Relaxed surfaces of KNaMg2Si4O10F2 (C2/m)

Miller indices refer to the conventional cell with roughly a = 5.3 Å, b = 9.1 Å, c = 10.3 Å, beta = 101.2°. A slab's termination, or an adsorbate's site, needn't be the most stable one. Unless it was free, the lattice is the bulk crystal's, which may come from another functional.

A (001) slab (8 F, 4 K, 8 Mg, 4 Na, 40 O and 16 Si atoms), relaxed in PBEsol:
80
Lattice="5.3066 0 0 0 9.1022 0 0 0 35.7991" pbc="T T F"
K 5.254 0 8.557
O 1.261 2.24 9.408
O 3.961 2.223 9.411
O 1.261 6.862 9.408
O 3.961 6.879 9.411
O 2.589 0 9.51
O 5.239 4.551 9.512
Si 2.606 1.567 10.086
Si 5.261 3.02 10.077
Si 5.261 6.082 10.077
Si 2.606 7.535 10.086
F 4.996 0 11.696
O 2.6 1.66 11.674
O 5.257 2.901 11.669
O 5.257 6.202 11.669
O 2.6 7.442 11.674
F 2.336 4.551 11.775
Na 1.624 0 12.84
Mg 4.28 1.513 12.829
Mg 1.617 3.05 12.848
Na 4.274 4.551 12.84
Mg 1.617 6.052 12.848
Mg 4.28 7.59 12.829
F 3.573 0 13.906
O 0.64 1.649 14.008
O 3.295 2.894 14.011
F 0.897 4.551 13.953
O 3.295 6.208 14.011
O 0.64 7.453 14.008
Si 0.635 1.548 15.598
Si 3.29 3.002 15.599
Si 3.29 6.1 15.599
Si 0.635 7.554 15.598
O 0.681 0 16.176
O 3.333 4.551 16.177
O 4.603 2.249 16.277
O 1.949 2.302 16.275
O 1.949 6.801 16.275
O 4.603 6.853 16.277
K 3.23 0 17.913
K 0.586 4.551 17.886
O 1.868 2.249 19.524
O 4.52 2.302 19.522
O 4.52 6.8 19.522
O 1.868 6.853 19.524
O 0.483 0 19.622
O 3.135 4.551 19.623
Si 0.526 1.549 20.2
Si 3.181 3.003 20.201
Si 3.181 6.099 20.201
Si 0.526 7.554 20.2
F 2.919 0 21.846
O 0.521 1.657 21.788
O 3.176 2.902 21.791
O 3.176 6.2 21.791
O 0.521 7.445 21.788
F 0.243 4.551 21.893
Na 4.849 0 22.959
Mg 2.199 1.501 22.951
Mg 4.843 3.038 22.97
Na 2.192 4.551 22.959
Mg 4.843 6.064 22.97
Mg 2.199 7.601 22.951
F 1.48 0 24.024
O 3.865 1.65 24.131
O 1.216 2.891 24.125
F 4.127 4.551 24.104
O 1.216 6.211 24.125
O 3.865 7.452 24.131
Si 3.862 1.531 25.722
Si 1.21 2.984 25.713
Si 1.21 6.118 25.713
Si 3.862 7.572 25.722
O 3.883 0 26.287
O 1.227 4.551 26.289
O 2.556 2.311 26.391
O 5.162 2.328 26.388
O 2.556 6.791 26.391
O 5.162 6.775 26.388
K 3.869 4.551 27.242

A (001) slab (4 F, 2 K, 4 Mg, 2 Na, 20 O and 8 Si atoms), relaxed in PBEsol with the first 20 atoms held:
40
Lattice="5.2681 0 0 -2.5953 4.5844 0 0 0 34.1765" pbc="T T F"
Na 0.815 1.397 12.84
Mg 3.452 2.931 12.84
Mg 0.85 4.448 12.84
F 1.79 3.07 13.933
O 4.16 1.383 14.01
O -0.846 4.301 14.01
Si 4.248 1.325 15.599
Si -0.94 4.35 15.599
O 0.339 0.582 16.177
O 2.967 0.521 16.277
O -1.008 2.839 16.277
K 1.629 2.794 17.9
O 2.887 0.483 19.522
O -1.002 2.75 19.522
O 0.247 0.423 19.622
Si 4.198 1.239 20.2
Si -0.99 4.264 20.2
O 4.105 1.288 21.789
O -0.901 4.206 21.789
F 1.468 2.519 21.866
K 2.646 4.538 8.168
O 3.941 2.259 9.359
O 0.025 4.542 9.359
O 1.301 2.232 9.454
Si 2.649 1.472 10.061
Si -0.024 3.03 10.061
O 2.735 1.41 11.638
O -0.12 3.075 11.638
F 2.504 4.296 11.674
Mg 2.409 1.143 23.003
Mg -0.193 2.66 23.003
Na 2.44 4.185 23.023
F 0.743 1.274 24.02
O 3.394 2.493 24.146
O 0.498 4.182 24.146
Si 3.295 2.553 25.757
Si 0.598 4.125 25.757
O 1.963 3.366 26.247
O 3.224 1.048 26.398
O -0.676 3.322 26.398
